Relaxed structures from a DFT study of Ti on Ga's site at the threading screw (c-type) dislocation in GaN (P63mc)

They can include metastable forms and reference structures, such as a clean host or a free molecule. Learned potentials proposed many of the starting structures, and made any amorphous part.

The defect in the dipole's cell (Ga335N336Ti, net moment 1 μB), relaxed in r2SCAN:
672
Lattice="17.5781 -19.2567 2.5678 20.6375 19.2567 -2.5087 0 0 10.3674" pbc="T T T"
N 15.39 13.294 -1.376
N 16.971 10.532 -1.332
N 23.315 10.562 -1.302
N 24.898 13.328 -1.29
N 20.142 10.552 -1.239
N 18.551 13.312 -1.179
N 21.725 13.323 -1.156
N 23.295 16.093 -0.986
Ga 13.751 8.697 -0.913
Ga 26.523 8.726 -0.889
N 20.122 16.084 -0.938
Ga 15.352 11.448 -0.79
Ga 15.344 5.949 -0.657
Ga 24.922 5.986 -0.681
Ga 16.943 8.701 -0.679
Ga 23.331 8.727 -0.667
Ga 24.927 11.475 -0.731
Ga 20.137 8.717 -0.596
Ga 18.539 11.459 -0.612
Ga 21.734 11.47 -0.594
Ga 16.941 14.208 -0.559
Ga 18.541 5.963 -0.509
Ga 21.732 5.978 -0.514
Ga 20.131 14.212 -0.452
Ga 23.324 14.221 -0.506
Ga 16.951 3.213 -0.329
Ga 20.142 3.225 -0.282
Ga 23.323 3.243 -0.349
N 4.249 3.241 -0.25
Ga 18.525 16.956 -0.227
Ga 21.708 16.965 -0.218
Ga 12.196 0.462 0.018
Ga 15.382 0.467 -0.011
Ga 18.565 0.471 -0.001
Ga 21.736 0.484 0.004
Ga 24.882 0.511 -0.022
N 32.81 3.209 0.008
N 7.495 3.231 0.058
N 9.263 0.389 0.233
Ga 2.633 2.289 0.234
Ga 23.377 -2.261 0.371
Ga 5.828 2.287 0.353
Ga 34.459 2.26 0.391
Ga 13.823 -2.284 0.478
N 9.052 5.952 0.502
N 31.229 5.961 0.474
Ga 26.58 -2.257 0.593
N 29.582 3.202 0.643
Ga 31.257 2.236 0.654
N 10.62 8.706 0.697
N 29.656 8.728 0.734
Ga 24.98 -5.017 0.77
N 8.947 -3.147 0.775
N 10.738 3.215 0.807
N 7.431 -5.927 0.919
Ga 12.242 -5.024 0.905
Ga 10.633 -2.244 0.936
Ga 9.05 2.386 0.872
Ga 7.393 5.033 0.872
Ga 32.87 5.012 0.851
N 28.066 5.961 0.927
N 12.221 5.946 0.972
N 13.793 8.698 1.043
Ga 10.65 -7.773 1.139
Ga 26.57 -7.782 1.081
Ga 8.986 7.78 1.149
N 26.487 8.729 1.066
Ga 28.165 -4.989 1.178
N 31.419 -3.182 1.189
N 15.393 11.44 1.163
N 24.901 11.496 1.224
N 5.815 -3.165 1.316
N 26.494 3.174 1.334
Ga 29.713 5.013 1.311
N 15.371 5.921 1.299
N 24.903 5.955 1.274
N 16.965 8.687 1.275
N 23.315 8.721 1.287
N 18.555 11.465 1.342
Ga 9.063 -4.986 1.361
N 13.799 3.138 1.437
Ga 10.582 5.025 1.391
N 18.551 5.934 1.446
N 21.729 5.949 1.44
N 20.139 8.707 1.358
N 21.727 11.48 1.36
N 16.978 14.225 1.395
N 23.31 14.252 1.449
Ga 7.479 -7.772 1.497
Ga 29.742 -7.791 1.453
N 34.533 -3.171 1.536
Ga 29.766 -2.199 1.538
Ga 12.163 7.787 1.539
Ga 28.116 7.799 1.542
N 20.14 14.237 1.502
N 16.97 3.166 1.628
N 23.33 3.184 1.607
Ga 31.343 -5.041 1.708
N 7.162 -0.371 1.663
N 28.245 0.359 1.724
N 20.151 3.18 1.674
Ga 13.758 10.535 1.653
Ga 26.524 10.564 1.715
N 18.549 16.994 1.727
N 21.715 17.002 1.736
Ga 5.878 -5.032 1.785
N 4.164 -0.39 1.808
Ga 28.126 2.294 1.839
Ga 26.53 5.055 1.811
Ga 15.347 7.782 1.842
Ga 24.931 7.81 1.846
Ga 7.397 -2.253 1.889
N 1.024 -0.409 1.86
N 32.877 -0.378 1.89
N 36.068 -0.411 1.933
N 15.411 0.395 1.945
N 24.977 0.414 1.94
Ga 13.75 5.028 1.868
Ga 16.953 10.526 1.899
Ga 23.335 10.559 1.927
Ga 15.373 13.255 1.855
Ga 24.93 13.317 1.938
N 12.25 0.291 1.974
N 18.586 0.419 1.955
N 21.772 0.426 1.962
Ga 18.545 7.79 1.998
Ga 21.739 7.805 2
Ga 20.142 10.547 1.991
Ga 18.545 13.287 2.05
N 29.537 -0.272 2.07
Ga 12.228 2.22 2.053
Ga 16.949 5.042 2.096
Ga 23.337 5.06 2.079
Ga 21.736 13.302 2.073
Ga 4.251 -2.279 2.19
Ga 32.918 -2.298 2.18
N 2.62 2.352 2.19
Ga 20.144 5.052 2.16
Ga 23.324 16.057 2.241
N 15.397 -16.031 2.31
N 18.61 -16.023 2.253
N 17.013 -2.337 2.273
N 20.205 -2.326 2.253
N 23.408 -2.321 2.327
Ga 8.805 0.345 2.308
Ga 15.379 2.288 2.315
Ga 24.939 2.315 2.271
N 5.805 2.381 2.303
Ga 20.13 16.042 2.29
N 13.835 -2.362 2.43
Ga 18.562 2.3 2.392
Ga 21.749 2.31 2.388
N 34.445 2.341 2.351
N 17 -13.291 2.503
N 20.212 -13.284 2.51
N 18.612 -5.072 2.478
N 21.811 -5.064 2.524
N 18.607 -10.55 2.604
N 17.009 -7.815 2.626
N 20.212 -7.807 2.611
N 15.417 -5.082 2.58
N 26.652 -2.344 2.566
Ga 2.601 0.462 2.593
Ga 5.717 0.475 2.585
N 31.234 2.425 2.645
N 13.788 -13.295 2.654
N 23.425 -13.288 2.69
N 15.401 -10.555 2.682
N 21.815 -10.545 2.681
N 23.414 -7.8 2.75
N 25.011 -5.054 2.725
Ga 13.844 -0.46 2.749
Ga 17.003 -0.453 2.695
Ga 20.18 -0.445 2.694
Ga 23.37 -0.431 2.716
Ga 26.583 -0.427 2.73
Ga 34.481 0.44 2.702
Ga 31.362 0.546 2.704
Ga 37.656 0.453 2.674
Ga 17.016 -16.975 2.806
N 13.811 -7.818 2.792
N 8.964 2.272 2.828
N 7.422 5.062 2.826
N 32.848 5.076 2.807
N 12.198 -10.541 2.908
N 25.016 -10.549 2.915
N 12.231 -5.092 2.857
N 10.678 -2.421 2.896
N 26.604 -7.797 3.036
Ga 18.612 -3.202 2.971
Ga 21.798 -3.19 3.003
Ga 4.202 3.213 2.976
Ga 15.416 -14.23 3.127
Ga 18.607 -14.222 3.06
Ga 21.793 -14.219 3.146
N 10.609 -7.773 3.096
N 28.207 -5.062 3.141
Ga 15.441 -3.211 3.062
Ga 10.716 -0.535 3.105
N 9.032 7.769 3.108
Ga 17.015 -11.473 3.236
Ga 20.201 -11.466 3.238
Ga 17.026 -5.963 3.198
Ga 20.207 -5.952 3.175
Ga 24.998 -3.168 3.161
Ga 32.876 3.197 3.231
Ga 15.429 -8.723 3.339
Ga 18.613 -8.714 3.252
Ga 21.797 -8.706 3.318
Ga 23.391 -5.941 3.301
N 9.01 -4.992 3.322
Ga 7.377 3.181 3.271
N 29.633 5.031 3.272
Ga 13.826 -11.475 3.386
Ga 23.384 -11.466 3.4
N 29.788 -7.799 3.41
Ga 13.852 -5.977 3.38
Ga 12.3 -3.242 3.361
N 10.627 4.973 3.352
Ga 24.975 -8.71 3.535
N 7.434 -7.756 3.454
N 29.94 -2.477 3.492
N 12.204 7.754 3.497
N 28.069 7.794 3.499
Ga 12.238 -8.708 3.568
Ga 26.56 -5.948 3.595
N 13.791 10.531 3.609
Ga 10.65 -11.472 3.679
Ga 10.655 -5.936 3.724
N 31.419 -5.089 3.657
N 5.846 -4.981 3.743
Ga 28.201 -3.231 3.699
Ga 8.979 5.927 3.726
Ga 31.29 5.942 3.699
N 26.489 10.563 3.671
N 7.429 -2.171 3.848
N 27.957 2.255 3.794
N 13.795 4.987 3.826
N 26.461 5.044 3.766
N 15.377 7.765 3.797
N 24.896 7.803 3.8
N 15.38 13.302 3.807
Ga 9.064 -8.698 3.899
Ga 28.151 -8.713 3.872
Ga 29.632 3.208 3.88
Ga 10.572 8.701 3.924
N 16.967 10.536 3.852
N 20.14 10.553 3.945
N 23.314 10.563 3.882
N 24.897 13.328 3.894
Ga 29.752 -5.97 4.039
Ga 9.079 -3.166 3.979
N 12.24 2.178 3.998
Ga 10.564 3.139 3.999
N 23.304 5.042 4.032
N 18.553 7.781 3.951
N 21.725 7.797 3.953
Ga 29.703 8.717 3.961
N 18.547 13.314 4.004
N 21.723 13.324 4.028
Ga 7.479 -5.932 4.146
N 32.988 -2.269 4.128
N 4.255 -2.232 4.146
Ga 29.729 -0.703 4.145
N 16.966 5.013 4.051
N 20.138 5.029 4.113
N 24.869 2.288 4.222
Ga 12.153 5.933 4.199
Ga 28.108 5.97 4.156
N 20.115 16.084 4.246
N 23.293 16.093 4.197
N 15.381 2.247 4.269
N 18.556 2.266 4.346
N 21.724 2.277 4.342
Ga 13.75 8.699 4.27
Ga 26.523 8.727 4.294
Ga 31.388 -3.303 4.421
Ga 15.347 11.453 4.393
Ga 5.896 -3.176 4.541
N 2.644 0.502 4.545
N 5.848 0.536 4.518
Ga 15.343 5.95 4.526
Ga 24.921 5.988 4.503
Ga 16.942 8.703 4.504
Ga 23.33 8.728 4.516
Ga 24.927 11.475 4.452
N 16.974 -0.491 4.649
N 20.153 -0.482 4.648
N 37.671 0.491 4.629
Ga 26.504 3.255 4.56
Ga 20.136 8.718 4.588
Ga 18.537 11.46 4.572
Ga 21.733 11.47 4.59
Ga 16.935 14.21 4.626
N 13.774 -0.509 4.706
N 23.307 -0.476 4.668
N 26.392 -0.472 4.688
N 31.308 0.413 4.661
N 34.492 0.48 4.656
Ga 13.741 3.2 4.659
Ga 18.54 5.964 4.674
Ga 21.731 5.98 4.669
Ga 20.129 14.213 4.732
Ga 23.323 14.222 4.678
N 17.006 -16.918 4.763
Ga 34.526 -3.23 4.763
Ga 23.32 3.247 4.833
N 18.594 -3.228 4.925
Ga 7.505 -0.403 4.902
Ga 28.005 0.508 4.924
N 4.248 3.241 4.934
Ga 16.95 3.214 4.855
Ga 20.14 3.226 4.902
N 18.605 -14.175 5.015
N 15.39 -3.234 5.018
N 21.795 -3.223 4.958
Ga 4.257 -0.449 5.042
Ga 18.516 16.957 4.956
Ga 21.704 16.965 4.965
N 15.405 -14.182 5.082
N 21.802 -14.166 5.1
N 20.21 -5.964 5.129
N 24.998 -3.219 5.117
Ga 1.056 -0.461 5.088
Ga 32.89 -0.505 5.101
N 10.463 -0.406 5.086
N 17.006 -11.444 5.189
N 20.209 -11.438 5.191
N 18.609 -8.704 5.206
N 17.004 -5.969 5.153
Ga 36.085 -0.475 5.159
Ga 12.196 0.462 5.202
Ga 15.381 0.467 5.172
Ga 18.563 0.471 5.183
Ga 21.731 0.485 5.188
Ga 24.869 0.524 5.157
N 7.495 3.231 5.242
N 32.809 3.207 5.193
N 13.804 -11.445 5.341
N 15.404 -8.707 5.293
N 21.815 -8.703 5.272
N 13.795 -5.965 5.337
N 23.418 -5.962 5.258
N 12.165 -3.207 5.325
N 23.412 -11.447 5.355
N 9.262 0.389 5.417
Ga 2.632 2.288 5.418
Ga 15.417 -16.062 5.536
Ga 18.602 -16.05 5.481
N 12.198 -8.704 5.524
N 25.017 -8.716 5.492
Ga 17.003 -2.284 5.501
Ga 20.187 -2.278 5.48
Ga 23.37 -2.262 5.547
Ga 5.827 2.287 5.537
N 10.607 -11.466 5.636
N 26.618 -5.957 5.559
Ga 34.458 2.258 5.575
Ga 17.011 -13.304 5.732
Ga 20.194 -13.295 5.739
N 10.59 -5.937 5.684
Ga 18.608 -5.036 5.708
N 28.224 -3.169 5.666
Ga 13.822 -2.284 5.662
Ga 26.53 -2.218 5.749
N 9.052 5.952 5.686
N 31.229 5.961 5.658
Ga 18.607 -10.545 5.834
N 28.199 -8.725 5.83
Ga 20.203 -7.788 5.841
Ga 15.424 -5.04 5.81
Ga 21.795 -5.028 5.752
Ga 31.256 2.23 5.836
N 29.583 3.202 5.827
Ga 13.832 -13.304 5.881
Ga 23.377 -13.301 5.916
Ga 15.423 -10.549 5.912
Ga 21.793 -10.542 5.91
N 9.02 -8.701 5.856
Ga 17.017 -7.793 5.856
N 10.62 8.708 5.881
N 29.657 8.728 5.917
Ga 13.832 -7.793 6.022
Ga 23.389 -7.784 5.978
N 29.791 -5.951 6.001
Ga 24.976 -5.012 5.951
N 8.947 -3.147 5.959
N 10.738 3.215 5.991
Ga 32.869 5.011 6.036
Ga 24.978 -10.552 6.142
Ga 12.238 -10.548 6.135
N 7.43 -5.927 6.102
Ga 12.242 -5.024 6.089
Ga 10.633 -2.244 6.12
Ga 9.05 2.386 6.055
Ga 7.394 5.033 6.056
N 28.066 5.961 6.111
N 12.221 5.946 6.156
N 13.793 8.697 6.226
N 26.487 8.73 6.25
Ga 10.65 -7.772 6.323
Ga 26.566 -7.782 6.26
Ga 28.148 -5.001 6.349
Ga 8.986 7.781 6.333
N 15.394 11.441 6.346
N 31.365 -3.161 6.359
N 24.901 11.496 6.408
Ga 9.063 -4.986 6.545
N 5.814 -3.164 6.5
N 26.495 3.174 6.517
Ga 29.713 5.014 6.494
N 15.371 5.921 6.483
N 24.903 5.956 6.458
N 16.965 8.687 6.458
N 20.138 8.708 6.541
N 23.315 8.721 6.47
N 18.555 11.465 6.525
N 21.727 11.48 6.543
Ga 29.739 -7.788 6.636
N 13.798 3.138 6.62
Ga 10.582 5.025 6.574
N 18.55 5.934 6.629
N 21.727 5.951 6.624
N 16.982 14.227 6.58
N 23.311 14.252 6.633
Ga 7.478 -7.772 6.681
N 34.515 -3.169 6.72
Ga 12.163 7.787 6.722
Ga 28.116 7.799 6.726
N 20.142 14.237 6.685
Ga 29.714 -2.222 6.767
N 7.162 -0.371 6.847
N 16.969 3.166 6.812
N 23.325 3.191 6.789
Ga 13.761 10.533 6.838
Ga 31.329 -5.031 6.884
N 28.238 0.351 6.914
N 20.149 3.181 6.858
Ga 26.524 10.564 6.899
N 18.555 16.995 6.909
N 21.717 17.002 6.919
Ga 5.877 -5.032 6.969
N 1.021 -0.409 7.043
N 4.163 -0.39 6.992
Ga 28.129 2.293 7.019
Ga 26.53 5.055 6.994
Ga 15.348 7.782 7.026
Ga 24.932 7.81 7.029
Ga 15.379 13.254 7.039
Ga 7.396 -2.253 7.073
N 32.863 -0.375 7.073
N 36.062 -0.411 7.117
N 15.41 0.395 7.128
N 18.583 0.42 7.139
N 21.765 0.429 7.145
N 24.956 0.435 7.119
Ga 13.75 5.028 7.052
Ga 16.954 10.526 7.082
Ga 23.336 10.559 7.111
Ga 24.931 13.317 7.121
N 12.249 0.291 7.157
Ga 12.228 2.22 7.236
Ga 18.545 7.791 7.182
Ga 21.738 7.807 7.184
Ga 20.142 10.547 7.175
Ga 18.548 13.287 7.234
N 29.516 -0.307 7.265
Ga 16.948 5.042 7.28
Ga 20.144 5.053 7.343
Ga 23.335 5.064 7.263
Ga 21.737 13.302 7.257
N 18.61 -16.023 7.437
Ga 4.249 -2.279 7.374
N 20.197 -2.324 7.436
Ga 32.898 -2.292 7.357
N 2.619 2.352 7.374
Ga 23.325 16.057 7.424
N 15.396 -16.032 7.494
N 17.011 -2.337 7.456
N 23.387 -2.317 7.507
Ga 8.804 0.344 7.492
Ga 15.378 2.288 7.499
Ga 24.932 2.327 7.457
N 34.441 2.339 7.535
N 5.805 2.381 7.487
Ga 20.133 16.042 7.473
N 13.834 -2.361 7.614
Ga 18.56 2.301 7.576
Ga 21.747 2.312 7.572
N 17 -13.291 7.687
N 20.212 -13.284 7.694
N 18.61 -5.072 7.662
N 21.808 -5.062 7.708
N 26.568 -2.292 7.701
N 13.788 -13.296 7.839
N 18.607 -10.55 7.787
N 17.009 -7.815 7.81
N 20.211 -7.808 7.795
N 15.416 -5.082 7.763
Ga 2.6 0.462 7.776
Ga 5.716 0.475 7.769
N 31.224 2.408 7.827
N 23.425 -13.288 7.874
N 15.401 -10.556 7.866
N 21.815 -10.545 7.865
N 23.414 -7.799 7.933
N 25.009 -5.043 7.91
Ga 13.843 -0.46 7.933
Ga 17.001 -0.453 7.878
Ga 20.176 -0.444 7.878
Ga 23.361 -0.426 7.898
Ga 26.554 -0.394 7.906
Ga 34.472 0.439 7.885
Ga 31.329 0.524 7.888
Ga 37.652 0.452 7.858
Ga 17.015 -16.975 7.99
N 13.811 -7.818 7.976
N 12.231 -5.092 8.041
N 8.964 2.271 8.011
N 7.422 5.062 8.009
N 32.845 5.07 7.991
N 12.199 -10.541 8.092
N 25.017 -10.549 8.098
N 10.678 -2.422 8.08
Ga 18.606 -14.222 8.244
N 26.602 -7.796 8.218
Ga 15.44 -3.211 8.246
Ga 18.609 -3.202 8.155
Ga 21.787 -3.189 8.187
Ga 4.202 3.213 8.16
Ga 15.416 -14.231 8.311
Ga 21.793 -14.219 8.33
N 10.609 -7.774 8.28
N 28.214 -5.075 8.338
Ga 24.965 -3.154 8.35
Ga 10.716 -0.535 8.289
N 9.033 7.769 8.291
Ga 17.015 -11.474 8.419
Ga 20.201 -11.466 8.421
Ga 18.612 -8.714 8.436
Ga 17.025 -5.963 8.382
Ga 20.206 -5.952 8.359
Ga 32.868 3.188 8.413
Ga 15.429 -8.723 8.522
Ga 21.796 -8.706 8.502
Ga 23.388 -5.94 8.484
N 9.01 -4.992 8.506
Ga 12.3 -3.242 8.545
Ga 7.377 3.181 8.454
N 10.627 4.972 8.536
N 29.633 5.03 8.455
Ga 13.826 -11.475 8.57
Ga 23.384 -11.467 8.584
N 7.434 -7.756 8.638
N 29.792 -7.798 8.593
Ga 13.851 -5.977 8.564
Ga 24.973 -8.711 8.719
N 29.937 -2.5 8.738
N 12.205 7.754 8.68
N 28.069 7.793 8.683
Ga 12.238 -8.709 8.751
Ga 26.547 -5.957 8.792
N 31.43 -5.082 8.834
Ti 28.099 -3.207 8.792
N 13.794 10.528 8.793
Ga 10.65 -11.472 8.863
Ga 10.655 -5.936 8.908
N 5.846 -4.981 8.927
N 26.462 5.042 8.949
Ga 8.979 5.927 8.91
Ga 31.289 5.941 8.883
N 26.489 10.563 8.854
N 7.429 -2.171 9.031
N 27.958 2.254 8.974
N 13.796 4.986 9.009
N 15.378 7.763 8.981
N 24.897 7.802 8.984
Ga 9.064 -8.698 9.083
Ga 28.153 -8.71 9.056
Ga 29.633 3.206 9.062
N 18.555 7.779 9.135
N 21.726 7.795 9.137
Ga 10.573 8.7 9.108
Ga 29.703 8.717 9.144
Ga 29.776 -5.974 9.236
Ga 9.079 -3.166 9.163
N 12.241 2.177 9.181
Ga 10.564 3.139 9.183
N 16.966 5.012 9.234
N 23.305 5.04 9.216
Ga 7.479 -5.932 9.329
N 33.002 -2.262 9.305
N 4.256 -2.232 9.329
N 20.139 5.027 9.297
Ga 28.108 5.969 9.339
Ga 29.763 -0.732 9.425
N 24.873 2.283 9.409
Ga 12.153 5.932 9.383
N 15.381 2.247 9.453
N 18.557 2.265 9.53
N 21.726 2.276 9.525
Ga 31.416 -3.305 9.627
Ga 5.897 -3.176 9.725
N 2.645 0.502 9.729
N 5.849 0.536 9.701
Ga 26.505 3.254 9.745
N 16.975 -0.491 9.833
N 20.156 -0.482 9.832
N 34.499 0.483 9.839
N 37.674 0.492 9.812
Ga 13.742 3.2 9.843
N 17.004 -16.918 9.947
Ga 34.534 -3.228 9.947
N 13.775 -0.509 9.889
N 23.313 -0.478 9.851
N 26.409 -0.481 9.871
N 31.323 0.421 9.852
N 18.597 -3.228 10.11
N 21.801 -3.222 10.144
Ga 7.506 -0.403 10.086
Ga 28.013 0.514 10.094
N 18.604 -14.175 10.198
N 15.391 -3.233 10.202
Ga 4.258 -0.449 10.225
N 15.403 -14.184 10.266
N 21.802 -14.165 10.284
N 17.004 -5.969 10.337
N 20.212 -5.964 10.313
N 25.012 -3.215 10.316
Ga 1.058 -0.461 10.271
Ga 32.902 -0.504 10.286
Ga 36.089 -0.474 10.342
N 10.464 -0.406 10.27
N 17.005 -11.444 10.373
N 20.209 -11.438 10.375
N 18.61 -8.704 10.389
N 23.421 -5.962 10.44
N 13.803 -11.448 10.525
N 23.412 -11.447 10.538
N 15.404 -8.708 10.477
N 21.816 -8.703 10.456
N 13.795 -5.965 10.52
N 12.166 -3.207 10.509
Ga 15.414 -16.063 10.72
Ga 18.6 -16.051 10.665
N 12.199 -8.705 10.708
N 25.019 -8.714 10.676
N 26.627 -5.955 10.746
Ga 17.004 -2.284 10.685
Ga 20.191 -2.278 10.664
N 10.607 -11.467 10.82
N 28.302 -3.163 10.821
Ga 17.01 -13.305 10.915
Ga 20.194 -13.296 10.922
N 10.591 -5.937 10.867
Ga 18.609 -5.036 10.892
Ga 21.797 -5.028 10.937
Ga 18.606 -10.545 11.017
N 9.021 -8.702 11.04
N 28.201 -8.725 11.013
Ga 17.017 -7.793 11.04
Ga 20.204 -7.787 11.025
Ga 15.425 -5.04 10.994
Ga 13.829 -13.307 11.064
Ga 23.377 -13.3 11.1
Ga 15.422 -10.55 11.095
Ga 21.793 -10.542 11.094
Ga 13.832 -7.794 11.206
Ga 23.391 -7.785 11.162
N 29.804 -5.955 11.186
Ga 24.979 -10.552 11.326
Ga 12.237 -10.549 11.319
